Relaxed point defects in InLiMgTe3 (Cc)

Each is one defect in a periodic cell, named by the atoms that it adds and removes. Nearby atoms may have rearranged, and its site needn't be the most stable one. Unless it was free, the lattice is the bulk crystal's, which may come from another functional.

Li in place of one Te atom (In8Li9Mg8Te23, charge -1), relaxed in r2SCAN:
48
Lattice="0.0126 -7.894 -7.4607 0.0126 7.894 -7.4607 13.7204 0 0.0246" pbc="T T T"
Te 2.267 2.6 -12.277
Te 4.474 -1.43 -12.182
Te 9.15 -1.409 -12.194
Te 6.853 2.518 -12.147
Te 11.458 2.519 -12.091
Te 13.654 -1.236 -12.008
In 6.868 -2.603 -11.273
Mg 4.412 1.318 -11.299
Mg 11.427 -2.702 -11.155
Li 9.218 1.218 -11.241
Li 2.068 -2.741 -11.1
In 0.126 1.556 -10.561
Te 9.132 -6.638 -8.417
Te 4.409 -6.479 -8.441
Te 6.693 -2.649 -8.417
Te 11.357 -2.641 -8.381
Te 1.877 -2.148 -8.384
Te 9.209 1.146 -8.444
Te 4.541 1.361 -8.428
Te 6.817 5.269 -8.422
Te 13.687 -6.658 -8.297
Te 11.539 4.891 -8.299
Te 2.29 5.068 -8.3
Li 1.758 2.196 -7.739
In 6.848 -5.364 -7.555
In 6.997 2.533 -7.633
Mg 4.45 6.675 -7.56
Li 2.109 -4.858 -7.507
Mg 4.312 -1.324 -7.507
Li 9.255 6.455 -7.503
Mg 11.361 -5.229 -7.381
Li 9.074 -1.457 -7.429
In 13.238 -0.555 -7.406
Mg 11.679 2.129 -7.439
In 13.703 6.424 -7.319
Li 4.033 3.715 -6.394
Te 2.073 2.462 -4.777
Te 6.667 2.593 -4.767
Te 4.49 -1.413 -4.684
Te 11.367 2.525 -4.653
Te 13.658 -1.509 -4.556
Te 9.133 -1.361 -4.638
In 6.849 -2.659 -3.842
Mg 4.354 1.214 -3.782
Li 2.263 -2.832 -3.677
Mg 11.341 -2.81 -3.67
Li 9.046 1.252 -3.724
In 13.543 1.091 -3.634

Li in place of one Te atom (In8Li9Mg8Te23, charge -3), relaxed in r2SCAN:
48
Lattice="0.0126 -7.894 -7.4607 0.0126 7.894 -7.4607 13.7204 0 0.0246" pbc="T T T"
Te 0.054 -1.632 -12.238
Te 9.137 -1.588 -12.239
Te 6.769 2.788 -12.156
Te 4.624 -1.312 -12.076
Te 2.282 2.553 -12.094
In 13.429 1.291 -11.805
Li 8.927 1.106 -11.676
Mg 11.419 -2.731 -11.154
Li 2.365 -2.703 -11.137
In 6.857 -2.692 -11.08
Mg 4.535 1.361 -11.064
Li 11.467 2.622 -10.429
Te 9.649 1.147 -9.04
Te 11.438 5.075 -8.649
Te 0.131 1.39 -8.544
Te 6.888 5.482 -8.542
Te 2.298 -2.603 -8.378
Te 2.364 5.207 -8.447
Te 11.549 -2.786 -8.325
Te 4.862 1.456 -8.326
Te 13.53 -6.629 -8.239
Te 4.416 -6.546 -8.182
Te 6.874 -2.462 -8.245
Te 9.382 -6.403 -7.826
In 6.849 -5.242 -7.591
In 0.022 -1.216 -7.564
Li 9.357 -1.185 -7.597
In 13.731 6.396 -7.588
Li 9.208 6.575 -7.556
Mg 4.47 -1.115 -7.485
Li 2.458 2.563 -7.459
Mg 11.482 2.46 -7.435
Mg 4.585 6.566 -7.444
Li 2.142 -5.189 -7.333
In 7.583 2.676 -7.188
Mg 11.316 -4.888 -6.277
Te 8.988 -0.935 -4.79
Te 13.604 -1.354 -4.66
Te 4.362 -1.258 -4.676
Te 11.365 2.512 -4.639
Te 2.295 2.612 -4.637
Mg 11.083 -2.658 -4.21
In 6.792 -2.377 -3.852
Te 6.883 2.467 -3.878
Li 2.189 -2.769 -3.756
In 0.018 1.32 -3.682
Mg 4.435 1.283 -3.511
Li 9.291 1.319 -3.167

Li in place of one Te atom (In8Li9Mg8Te23, charge +2, atomic moments summing to 0.6 μB), loosely relaxed in r2SCAN:
48
Lattice="0.0126 -7.894 -7.4607 0.0126 7.894 -7.4607 13.7204 0 0.0246" pbc="T T T"
Te 11.279 2.791 -12.153
Te 0.065 -1.289 -12.053
Te 4.58 -1.452 -12.025
Te 9.227 -1.251 -11.965
Li 8.978 1.5 -11.32
In 6.991 -2.663 -11.198
Mg 11.514 -2.736 -11.216
Li 2.259 -2.58 -10.891
Mg 5.196 0.905 -10.873
In 12.072 0.592 -10.599
Li 2.266 -5.198 -9.019
Te 9.206 1.308 -8.518
Te 9.281 -6.714 -8.381
Te 11.495 -2.635 -8.387
Te 0.076 1.291 -8.351
Te 0.014 -6.605 -8.305
Te 4.613 -6.553 -8.296
Te 6.887 -2.624 -8.336
Te 4.583 1.494 -8.303
Te 2.317 5.222 -8.273
Te 6.933 5.36 -8.28
Te 11.414 5.209 -8.228
Te 2.41 -2.632 -8.096
In 7.08 -5.356 -7.626
Li 9.226 -1.281 -7.468
In 7.035 2.644 -7.457
Mg 11.431 -5.245 -7.435
In 0.015 -1.338 -7.363
Mg 4.634 -1.116 -7.429
Mg 11.459 2.543 -7.365
In 0.013 6.495 -7.402
Mg 4.54 6.567 -7.374
Li 2.25 2.716 -7.202
Li 9.234 6.576 -7.237
Li 4.255 -4.181 -6.5
Te 6.559 -5.073 -4.785
Te 9.189 -1.264 -4.702
Te 4.596 -1.314 -4.616
Te 11.331 2.527 -4.589
Te 6.902 2.564 -4.606
Te 13.677 -1.416 -4.508
Te 2.213 2.668 -4.416
Mg 4.538 1.329 -3.694
In 13.615 1.26 -3.659
In 6.98 -2.446 -3.642
Li 9.123 1.225 -3.631
Mg 11.299 -2.613 -3.535
Li 2.307 -2.197 -3.434

Li in place of one Te atom (In8Li9Mg8Te23, charge -2, atomic moments summing to 0.6 μB), relaxed in r2SCAN:
48
Lattice="0.0126 -7.894 -7.4607 0.0126 7.894 -7.4607 13.7204 0 0.0246" pbc="T T T"
Te 0.089 -1.618 -12.218
Te 9.217 -1.472 -12.184
Te 2.25 2.57 -12.178
Te 4.633 -1.318 -12.106
Te 6.783 2.729 -12.061
In 13.406 1.3 -11.73
Li 8.918 1.118 -11.411
In 6.912 -2.659 -11.168
Mg 4.443 1.335 -11.156
Li 2.381 -2.704 -11.137
Mg 11.472 -2.706 -11.104
Li 11.432 2.635 -10.323
Te 9.524 1.287 -8.745
Te 11.473 5.101 -8.643
Te 0.087 1.389 -8.503
Te 6.925 5.425 -8.454
Te 2.273 -2.636 -8.386
Te 4.608 1.346 -8.388
Te 2.38 5.232 -8.45
Te 4.577 -6.527 -8.322
Te 11.526 -2.714 -8.286
Te 6.895 -2.542 -8.313
Te 13.547 -6.606 -8.197
Te 9.388 -6.406 -7.944
In 0.033 6.42 -7.583
Mg 4.485 -1.261 -7.483
In 0.043 -1.216 -7.506
Li 9.304 -1.211 -7.531
In 7.14 2.572 -7.512
Mg 4.581 6.598 -7.46
Li 9.281 6.587 -7.517
In 6.92 -5.264 -7.448
Li 2.222 -5.247 -7.418
Li 2.335 2.638 -7.388
Mg 11.554 2.575 -7.311
Mg 11.327 -4.931 -6.365
Te 4.427 -1.298 -4.669
Te 9.001 -0.979 -4.745
Te 13.631 -1.351 -4.619
Te 2.31 2.599 -4.6
Te 11.391 2.539 -4.55
Te 6.938 2.553 -4.414
Mg 11.126 -2.707 -4.262
Li 2.214 -2.777 -3.751
In 6.832 -2.421 -3.804
Mg 4.556 1.305 -3.66
In 0.034 1.315 -3.627
Li 9.209 1.362 -3.264

Mg in place of one Te atom (In8Li8Mg9Te23, charge +2), relaxed in r2SCAN:
48
Lattice="0.0126 -7.894 -7.4607 0.0126 7.894 -7.4607 13.7204 0 0.0246" pbc="T T T"
Te 9.097 -1.383 -12.133
Te 0.135 -1.066 -12.075
Te 6.939 2.494 -12.116
Te 11.487 2.562 -12.067
Te 4.482 -1.582 -12.012
In 0.543 1.936 -11.544
Mg 11.496 -2.481 -11.252
In 6.922 -2.776 -11.199
Li 9.269 1.177 -11.138
Li 2.147 -2.747 -10.979
Mg 5.101 0.845 -10.935
Li 2.355 -5.363 -8.901
Te 0.165 1.389 -8.52
Te 2.223 5.145 -8.527
Te 9.236 -6.66 -8.39
Te 11.424 -2.655 -8.45
Te 9.222 1.143 -8.392
Te 4.618 -6.8 -8.316
Te 13.691 -6.677 -8.35
Te 6.842 -2.733 -8.346
Te 4.556 1.257 -8.283
Te 6.853 5.153 -8.272
Te 11.387 5.228 -8.329
Te 2.216 -2.825 -7.895
In 13.615 -1.219 -7.582
Mg 11.48 2.549 -7.569
In 6.954 -5.432 -7.528
In 7 2.446 -7.467
Mg 11.384 -5.246 -7.366
Mg 4.568 -1.393 -7.393
Li 9.151 -1.419 -7.39
Mg 4.457 6.346 -7.376
In 13.728 6.405 -7.37
Li 9.143 6.559 -7.404
Li 2.287 2.641 -7.221
Mg 1.984 -3.407 -5.034
Te 13.562 -1.399 -4.669
Te 11.412 2.719 -4.736
Te 4.39 -1.638 -4.56
Te 9.005 -1.361 -4.636
Te 6.928 2.434 -4.616
Te 2.323 2.43 -4.368
Mg 11.202 -2.754 -3.668
Mg 4.701 1.089 -3.663
Li 9.258 1.231 -3.663
In 13.529 1.336 -3.714
In 6.866 -2.764 -3.63
Li 2.137 -0.706 -2.897

Mg in place of one Te atom (In8Li8Mg9Te23, charge +4), relaxed in r2SCAN:
48
Lattice="0.0126 -7.894 -7.4607 0.0126 7.894 -7.4607 13.7204 0 0.0246" pbc="T T T"
Te 2.404 2.702 -12.283
Te 9.134 -1.575 -12.245
Te 0.033 -1.412 -12.204
Te 4.485 -1.323 -12.188
Te 7.061 2.569 -12.195
Mg 4.683 1.333 -11.382
Li 2.312 -2.784 -11.226
In 6.702 -2.622 -11.204
Mg 11.47 -2.609 -11.103
In 0.806 0.944 -11.065
Li 9.017 1.055 -10.999
Te 9.078 -6.648 -8.602
Te 4.508 1.19 -8.573
Te 0.05 -6.555 -8.502
Mg 11.344 -5.24 -8.474
Te 2.357 -2.768 -8.494
Te 4.631 -6.541 -8.448
Te 6.93 -2.557 -8.415
Te 0.299 1.165 -8.351
Te 2.348 5.249 -8.446
Te 6.918 5.301 -8.415
Te 11.369 -2.515 -8.346
Te 9.235 1.614 -8.26
Te 11.443 5.216 -8.276
In 6.621 2.61 -7.681
Li 2.355 -5.315 -7.566
In 6.93 -5.25 -7.581
In 0.12 6.564 -7.593
In 0.128 -1.566 -7.518
Mg 4.532 -1.405 -7.473
Li 9.133 -1.084 -7.522
Mg 11.803 2.544 -7.538
Li 2.462 2.707 -7.477
Mg 4.56 6.634 -7.519
Li 9.183 6.731 -7.512
Mg 9.259 3.82 -6.197
Te 9.105 -1.344 -4.826
Te 2.465 2.589 -4.778
Te 6.906 2.632 -4.808
Te 0.027 -1.461 -4.667
Te 4.562 -1.447 -4.69
Te 11.538 2.622 -4.663
In 0.299 1.225 -3.873
Li 9.139 1.197 -3.859
In 6.903 -2.65 -3.814
Li 2.333 -2.701 -3.664
Mg 4.595 1.15 -3.749
Mg 11.298 -2.036 -3.499

Mg in place of one Te atom (In8Li8Mg9Te23, charge -2), relaxed in r2SCAN:
48
Lattice="0.0126 -7.894 -7.4607 0.0126 7.894 -7.4607 13.7204 0 0.0246" pbc="T T T"
Te 9.196 -1.298 -12.112
Te 4.542 -1.077 -12.052
Te 6.81 2.646 -12.075
Te 0.039 -1.421 -11.83
Te 11.062 2.414 -11.846
Mg 4.079 1.801 -11.589
In 6.863 -2.477 -11.28
In 0.23 1.61 -11.259
Li 2.397 -2.76 -11.195
Mg 11.388 -2.745 -11.146
Li 8.892 1.155 -10.992
Li 2.269 -5.321 -9.196
Te 4.468 1.444 -8.558
Te 4.652 -6.556 -8.396
Te 9.207 -6.537 -8.363
Te 6.928 -2.544 -8.386
Te 6.891 5.338 -8.369
Te 2.427 -2.743 -8.302
Te 11.391 -2.682 -8.325
Te 9.137 1.352 -8.289
Te 11.582 5.311 -8.255
Te 0.017 1.215 -8.166
Te 2.31 5.272 -8.245
Te 0.185 -6.346 -7.667
Mg 4.596 -1.181 -7.563
In 6.957 -5.234 -7.454
In 0.035 -1.474 -7.46
In 6.811 2.612 -7.548
Mg 4.551 6.621 -7.37
Li 9.246 6.635 -7.408
Li 9.229 -1.235 -7.312
Mg 11.444 2.635 -7.268
Li 2.269 2.621 -7.186
Mg 11.344 -5.209 -7.094
In 0.11 6.628 -7.148
Mg 1.967 -4.792 -5.828
Te 0.263 -2.583 -4.882
Te 4.732 -1.261 -4.735
Te 6.84 2.699 -4.69
Te 9.347 -1.26 -4.532
Te 11.4 2.567 -4.537
Te 2.207 2.44 -4.435
In 7.043 -2.568 -3.779
Mg 4.6 1.347 -3.756
Li 9.138 1.392 -3.671
Mg 11.456 -2.894 -3.612
Li 2.501 -2.183 -3.449
In 13.539 0.653 -3.426

Mg in place of one Te atom (In8Li8Mg9Te23, charge +3, atomic moments summing to 0.5 μB), relaxed in r2SCAN:
48
Lattice="0.0126 -7.894 -7.4607 0.0126 7.894 -7.4607 13.7204 0 0.0246" pbc="T T T"
Te 9.154 -1.567 -12.242
Te 4.489 -1.27 -12.199
Te 7.172 2.619 -12.209
Te 13.72 -1.239 -12.134
Mg 4.708 1.471 -11.576
Li 2.222 -2.724 -11.257
In 6.705 -2.572 -11.217
Mg 11.538 -2.593 -11.126
Li 9.118 1.048 -11.017
In 1.559 0.697 -10.725
Te 4.318 1.147 -8.756
Te 9.05 -6.621 -8.641
Mg 11.364 -5.261 -8.587
Te 0.022 -6.641 -8.522
Te 2.287 -2.806 -8.495
Te 4.64 -6.567 -8.415
Te 6.881 -2.52 -8.416
Te 11.37 -2.545 -8.357
Te 2.35 5.187 -8.435
Te 6.924 5.236 -8.402
Te 0.175 1.166 -8.266
Te 9.154 1.561 -8.258
Te 11.432 5.174 -8.226
In 6.479 2.491 -7.72
Li 2.31 -5.378 -7.582
In 6.926 -5.216 -7.591
In 0.098 -1.529 -7.479
Mg 4.445 -1.4 -7.524
Li 9.146 -1.146 -7.5
Mg 11.689 2.479 -7.494
In 0.145 6.501 -7.484
Mg 4.558 6.581 -7.523
Li 9.189 6.786 -7.518
Li 2.358 2.64 -7.407
Mg 9.127 3.914 -6.371
Te 2.381 -5.132 -4.889
Te 9.166 -1.298 -4.783
Te 6.87 2.688 -4.832
Te 4.612 -1.384 -4.718
Te 2.471 2.608 -4.716
Te 0.061 -1.483 -4.627
Te 11.506 2.621 -4.619
In 0.269 1.229 -3.894
Li 9.106 1.265 -3.886
In 6.945 -2.601 -3.813
Li 2.406 -2.704 -3.669
Mg 4.618 1.192 -3.718
Mg 11.346 -2.042 -3.439

Mg in place of one Te atom (In8Li8Mg9Te23, charge -1, atomic moments summing to 0.4 μB), relaxed in r2SCAN:
48
Lattice="0.0126 -7.894 -7.4607 0.0126 7.894 -7.4607 13.7204 0 0.0246" pbc="T T T"
Te 9.175 -1.254 -12.118
Te 6.754 2.649 -12.084
Te 4.5 -1.167 -12.047
Te 0.042 -1.445 -11.842
Te 11.289 2.361 -11.805
Mg 4.138 1.618 -11.422
In 6.881 -2.472 -11.259
In 0.39 1.473 -11.251
Li 2.373 -2.828 -11.183
Mg 11.344 -2.728 -11.148
Li 8.961 1.222 -11.021
Li 2.238 -5.348 -9.229
Te 4.452 1.441 -8.512
Te 4.611 -6.549 -8.35
Te 6.931 -2.539 -8.383
Te 6.898 5.344 -8.362
Te 9.204 -6.524 -8.348
Te 2.435 -2.791 -8.263
Te 11.393 -2.692 -8.326
Te 9.13 1.349 -8.311
Te 2.306 5.261 -8.268
Te 11.572 5.336 -8.268
Te 0.028 1.237 -8.225
Te 0.175 -6.367 -7.706
In 6.939 -5.234 -7.47
In 0.038 -1.465 -7.522
Mg 4.604 -1.196 -7.539
In 6.827 2.628 -7.54
Mg 4.55 6.604 -7.383
Li 9.24 6.643 -7.411
Li 9.236 -1.232 -7.312
Mg 11.422 2.657 -7.314
Li 2.249 2.631 -7.18
In 0.116 6.607 -7.17
Mg 11.353 -5.22 -7.087
Mg 1.796 -4.729 -5.91
Te 0.288 -2.482 -4.897
Te 4.74 -1.243 -4.719
Te 6.845 2.716 -4.674
Te 11.392 2.599 -4.581
Te 9.357 -1.307 -4.54
Te 2.18 2.397 -4.445
In 7.034 -2.565 -3.765
Mg 4.596 1.368 -3.73
Li 9.157 1.373 -3.678
Mg 11.496 -2.89 -3.614
Li 2.441 -1.899 -3.399
In 13.469 0.678 -3.428

In in place of one Te atom (In9Li8Mg8Te23, charge +1), relaxed in r2SCAN:
48
Lattice="0.0126 -7.894 -7.4607 0.0126 7.894 -7.4607 13.7204 0 0.0246" pbc="T T T"
Te 9.159 -1.286 -12.07
Te 4.49 -1.346 -12.01
Te 13.738 -1.283 -12.007
Te 6.796 2.535 -12.015
Te 11.81 2.529 -11.976
In 0.852 1.532 -11.303
In 6.909 -2.572 -11.186
Li 2.202 -2.684 -11.144
Mg 11.422 -2.612 -11.142
Mg 4.393 1.267 -11.08
Li 9.373 1.317 -11.139
Li 2.254 -5.246 -9.119
Te 9.148 1.301 -8.38
Te 4.582 -6.584 -8.289
Te 9.214 -6.566 -8.291
Te 13.704 -6.613 -8.285
Te 2.287 -2.614 -8.262
Te 6.855 -2.6 -8.32
Te 11.41 -2.646 -8.332
Te 0.052 1.344 -8.347
Te 4.485 1.444 -8.311
Te 2.272 5.156 -8.308
Te 6.85 5.327 -8.296
Te 11.402 5.262 -8.294
Mg 4.569 -1.201 -7.48
In 6.922 2.615 -7.471
In 6.969 -5.288 -7.42
Li 9.172 -1.276 -7.358
In 13.643 -1.269 -7.435
Mg 11.42 2.605 -7.428
Mg 4.466 6.52 -7.354
In 13.728 6.47 -7.34
Li 9.174 6.623 -7.347
Mg 11.436 -5.227 -7.246
Li 2.196 2.631 -7.199
In 3.31 -4.499 -5.964
Te 4.575 -1.383 -4.647
Te 9.157 -1.373 -4.593
Te 13.642 -1.4 -4.59
Te 6.864 2.616 -4.607
Te 11.353 2.628 -4.612
Te 2.243 2.54 -4.438
In 6.915 -2.655 -3.677
Mg 4.59 1.264 -3.689
In 13.567 1.263 -3.67
Mg 11.355 -2.795 -3.635
Li 9.151 1.237 -3.599
Li 2.255 -2.101 -3.421

In in place of one Te atom (In9Li8Mg8Te23, charge +3), loosely relaxed in r2SCAN:
48
Lattice="0.0126 -7.894 -7.4607 0.0126 7.894 -7.4607 13.7204 0 0.0246" pbc="T T T"
Te 6.949 2.713 -12.153
Te 0.055 -1.398 -12.06
Te 9.21 -1.273 -12.051
Te 11.371 2.734 -12.137
Te 4.586 -1.37 -12.033
In 6.977 -2.631 -11.206
Mg 11.38 -2.715 -11.146
Li 9.147 1.32 -11.145
Li 2.36 -2.631 -11.003
Mg 5.168 1.038 -10.937
In 13.007 0.982 -10.928
Li 2.3 -5.198 -9.161
Te 9.18 -6.672 -8.403
Te 6.931 -2.57 -8.36
Te 9.14 1.323 -8.41
Te 0.045 -6.548 -8.296
Te 4.583 -6.509 -8.28
Te 11.422 -2.631 -8.342
Te 13.708 1.294 -8.273
Te 4.549 1.446 -8.322
Te 2.313 5.232 -8.26
Te 6.884 5.35 -8.288
Te 2.396 -2.623 -8.187
Te 11.402 5.265 -8.248
In 7.021 -5.257 -7.558
Mg 11.371 -5.287 -7.511
In 0.015 6.536 -7.491
In 13.707 -1.42 -7.372
Mg 4.678 -1.175 -7.428
Li 9.195 -1.236 -7.398
Mg 11.332 2.621 -7.354
In 6.945 2.658 -7.443
Mg 4.537 6.603 -7.37
Li 2.287 2.696 -7.286
Li 9.165 6.61 -7.308
In 3.292 -4.609 -5.862
Te 9.176 -1.3 -4.666
Te 4.603 -1.36 -4.622
Te 6.893 2.586 -4.607
Te 11.373 2.558 -4.575
Te 13.708 -1.406 -4.541
Te 2.259 2.625 -4.497
Li 9.136 1.227 -3.662
Mg 4.583 1.295 -3.698
In 13.652 1.283 -3.679
In 6.968 -2.532 -3.643
Mg 11.326 -2.575 -3.549
Li 2.323 -2.157 -3.401

In in place of one Te atom (In9Li8Mg8Te23, charge +5), relaxed in r2SCAN:
48
Lattice="0.0126 -7.894 -7.4607 0.0126 7.894 -7.4607 13.7204 0 0.0246" pbc="T T T"
Te 11.345 2.72 -12.081
Te 13.731 -1.452 -12.006
Te 4.521 -1.402 -12.001
Te 9.124 -1.281 -11.847
In 6.874 -2.713 -11.238
Li 9.108 1.374 -11.205
Mg 11.363 -2.787 -11.133
Li 2.299 -2.607 -10.97
In 12.94 0.905 -10.885
Mg 5.271 0.9 -10.84
Li 2.282 -5.162 -9.165
Te 9.036 1.361 -8.483
Te 9.486 -6.888 -8.392
Te 4.735 -6.569 -8.376
Te 4.523 1.651 -8.357
Te 0.139 -6.592 -8.253
Te 6.748 -2.739 -8.322
Te 11.375 -2.7 -8.314
Te 2.276 5.186 -8.277
Te 13.676 1.213 -8.234
Te 11.381 5.218 -8.172
Te 6.889 5.464 -8.239
Te 2.412 -2.481 -8.096
In 7.338 -5.518 -7.651
Li 9.128 -1.209 -7.469
Mg 11.535 -5.31 -7.413
Mg 11.294 2.553 -7.354
In 6.948 2.767 -7.432
In 13.726 6.489 -7.434
Mg 4.66 -0.848 -7.322
Mg 4.446 6.531 -7.329
In 13.524 -1.42 -7.187
Li 2.161 2.705 -7.234
Li 9.201 6.505 -7.097
In 4.442 -4.07 -6.939
Te 6.34 -4.94 -4.912
Te 9.227 -1.376 -4.734
Te 4.571 -1.269 -4.57
Te 6.914 2.529 -4.607
Te 11.315 2.5 -4.575
Te 2.147 2.709 -4.47
Te 13.709 -1.428 -4.412
Mg 4.484 1.415 -3.838
Li 9.155 1.131 -3.664
In 6.982 -2.33 -3.583
In 13.593 1.276 -3.613
Mg 11.328 -2.612 -3.456
Li 2.341 -2.386 -3.458

In in place of one Te atom (In9Li8Mg8Te23, charge -3), relaxed in r2SCAN:
48
Lattice="0.0126 -7.894 -7.4607 0.0126 7.894 -7.4607 13.7204 0 0.0246" pbc="T T T"
Te 13.737 -1.312 -12.151
Te 11.442 2.632 -12.159
Te 4.589 -1.317 -12.067
Te 9.154 -1.312 -12.097
Te 6.803 2.57 -11.988
Mg 4.272 1.356 -11.159
Li 2.275 -2.626 -11.096
In 6.916 -2.638 -11.137
Mg 11.434 -2.606 -11.143
Li 9.29 1.285 -11.07
In 0.109 1.438 -11.029
Te 3.492 1.243 -8.464
Te 2.362 5.488 -8.498
Te 4.696 -6.626 -8.356
Te 13.677 -6.548 -8.381
Te 2.298 -2.917 -8.395
Te 11.475 -2.668 -8.376
Te 9.775 1.308 -8.406
Te 11.379 5.365 -8.37
Te 9.095 -6.589 -8.318
Te 6.835 -2.44 -8.275
In 0.463 1.511 -8.254
Te 6.829 5.002 -8.346
In 0.148 -1.206 -7.684
In 6.892 1.828 -7.74
Li 2.342 -5.448 -7.57
Mg 4.29 -1.276 -7.524
In 13.729 6.576 -7.493
In 6.893 -5.183 -7.397
Mg 11.363 -5.245 -7.445
Li 9.335 -1.196 -7.439
Mg 4.698 6.537 -7.413
Li 8.993 6.536 -7.402
Mg 11.8 2.791 -7.338
Li 2.399 3.253 -7.035
Te 2.253 -5.189 -4.927
Te 4.573 -1.291 -4.691
Te 6.858 2.658 -4.685
Te 13.699 -1.41 -4.637
Te 9.116 -1.296 -4.64
Te 11.399 2.626 -4.562
Te 2.312 2.613 -4.453
Li 2.299 -2.688 -3.798
In 13.705 1.251 -3.767
Mg 11.363 -2.671 -3.729
In 6.861 -2.595 -3.67
Mg 4.641 1.32 -3.695
Li 9.061 1.313 -3.636

In in place of one Te atom (In9Li8Mg8Te23, charge +4, atomic moments summing to 0.6 μB), relaxed in r2SCAN:
48
Lattice="0.0126 -7.894 -7.4607 0.0126 7.894 -7.4607 13.7204 0 0.0246" pbc="T T T"
Te 6.774 2.786 -12.244
Te 11.336 2.721 -12.1
Te 4.548 -1.398 -12.02
Te 13.713 -1.429 -12.015
Te 9.12 -1.292 -11.894
In 6.884 -2.718 -11.185
Li 9.093 1.365 -11.175
Mg 11.345 -2.756 -11.108
Li 2.301 -2.611 -11.037
Mg 5.348 0.897 -10.854
In 12.956 0.943 -10.894
Li 2.321 -5.135 -9.107
Te 9.403 -6.812 -8.416
Te 9.066 1.322 -8.437
Te 4.527 1.6 -8.37
Te 0.112 -6.571 -8.272
Te 4.678 -6.581 -8.34
Te 6.714 -2.722 -8.292
Te 11.358 -2.654 -8.305
Te 2.271 5.199 -8.263
Te 6.899 5.415 -8.265
Te 2.338 -2.456 -8.231
Te 13.652 1.287 -8.244
Te 11.369 5.251 -8.209
In 7.22 -5.474 -7.649
Li 9.063 -1.266 -7.456
Mg 11.486 -5.286 -7.448
Mg 4.586 -0.946 -7.401
In 6.944 2.724 -7.436
Mg 4.483 6.545 -7.357
In 13.711 6.515 -7.441
In 13.588 -1.394 -7.291
Mg 11.277 2.597 -7.347
Li 2.196 2.696 -7.246
Li 9.182 6.555 -7.152
In 4.284 -4.078 -6.521
Te 9.216 -1.333 -4.723
Te 4.592 -1.355 -4.612
Te 6.902 2.527 -4.604
Te 11.346 2.537 -4.569
Te 13.695 -1.413 -4.486
Te 2.206 2.65 -4.467
Mg 4.527 1.334 -3.763
Li 9.159 1.168 -3.676
In 7.011 -2.448 -3.615
In 13.617 1.274 -3.634
Mg 11.327 -2.597 -3.502
Li 2.31 -2.277 -3.428

In in place of one Te atom (In9Li8Mg8Te23, charge -2, atomic moments summing to 0.4 μB), loosely relaxed in r2SCAN:
48
Lattice="0.0126 -7.894 -7.4607 0.0126 7.894 -7.4607 13.7204 0 0.0246" pbc="T T T"
Te 11.403 2.65 -12.156
Te 4.582 -1.323 -12.071
Te 9.16 -1.333 -12.103
Te 13.736 -1.246 -12.094
Te 6.82 2.585 -12.008
In 6.909 -2.653 -11.163
Mg 4.326 1.343 -11.175
In 0.086 1.549 -11.161
Li 2.262 -2.619 -11.111
Mg 11.437 -2.596 -11.142
Li 9.26 1.252 -11.09
Te 3.545 1.254 -8.466
Te 2.322 5.448 -8.457
Te 4.661 -6.602 -8.361
Te 13.667 -6.534 -8.356
Te 2.236 -2.823 -8.396
Te 11.471 -2.642 -8.361
In 0.583 1.302 -8.422
Te 9.748 1.255 -8.428
Te 9.112 -6.571 -8.348
Te 6.819 -2.459 -8.295
Te 6.84 5.067 -8.345
Te 11.425 5.299 -8.328
In 6.886 1.925 -7.766
Li 2.325 -5.383 -7.598
In 0.073 -1.273 -7.469
Mg 4.311 -1.279 -7.505
In 6.891 -5.194 -7.42
Mg 11.348 -5.229 -7.446
Li 9.287 -1.225 -7.426
Mg 11.734 2.694 -7.377
Mg 4.671 6.556 -7.421
Li 9.036 6.552 -7.407
In 13.728 6.6 -7.446
Li 2.499 3.224 -7.025
Te 2.296 -5.172 -4.932
Te 4.567 -1.292 -4.688
Te 6.859 2.643 -4.693
Te 9.122 -1.294 -4.64
Te 11.446 2.632 -4.597
Te 13.697 -1.441 -4.541
Te 2.291 2.612 -4.461
Li 2.334 -2.691 -3.76
Mg 11.32 -2.669 -3.682
In 6.862 -2.583 -3.669
Mg 4.636 1.319 -3.699
Li 9.083 1.32 -3.667
In 13.709 1.25 -3.732

In in place of one Mg atom (In9Li8Mg7Te24, charge -1), relaxed in r2SCAN:
48
Lattice="0.0126 -7.894 -7.4607 0.0126 7.894 -7.4607 13.7204 0 0.0246" pbc="T T T"
Te 4.579 -1.358 -12.093
Te 0.131 -1.335 -12.131
Te 9.127 -1.326 -12.142
Te 2.332 2.615 -12.12
Te 6.914 2.565 -12.083
Te 11.484 2.509 -12.001
Mg 11.463 -2.568 -11.29
In 6.905 -2.651 -11.215
Mg 4.552 1.291 -11.171
Li 2.334 -2.703 -11.105
Li 9.227 1.214 -11.052
In 0.085 1.338 -11.109
Te 11.356 -1.729 -8.673
Te 2.257 -2.663 -8.361
Te 6.851 -2.683 -8.355
Te 4.587 1.279 -8.376
Te 2.4 5.217 -8.448
Te 6.908 5.323 -8.36
Te 4.388 -6.551 -8.316
Te 13.618 -6.593 -8.335
Te 9.175 1.292 -8.308
Te 0.244 1.493 -8.257
Te 11.512 5.23 -8.295
In 11.067 -4.846 -7.641
In 6.798 -5.404 -7.495
Mg 4.514 -1.349 -7.451
In 0.057 -1.225 -7.503
In 6.906 2.622 -7.518
In 0.159 6.536 -7.521
Li 2.119 -5.242 -7.386
Mg 11.481 2.572 -7.402
Li 9.225 6.512 -7.389
Mg 4.559 6.597 -7.444
Li 9.032 -1.259 -7.32
Li 2.504 2.728 -7.323
Te 0.007 -1.377 -4.643
Te 9.246 -1.411 -4.633
Te 4.612 -1.343 -4.645
Te 2.316 2.612 -4.613
Te 6.834 2.569 -4.641
Te 11.44 2.619 -4.57
Li 2.335 -2.691 -3.735
In 6.938 -2.624 -3.748
Li 9.134 1.223 -3.75
In 0.049 1.3 -3.71
Mg 4.526 1.274 -3.651
Mg 11.449 -2.777 -3.629
Te 8.854 1.039 -1.053
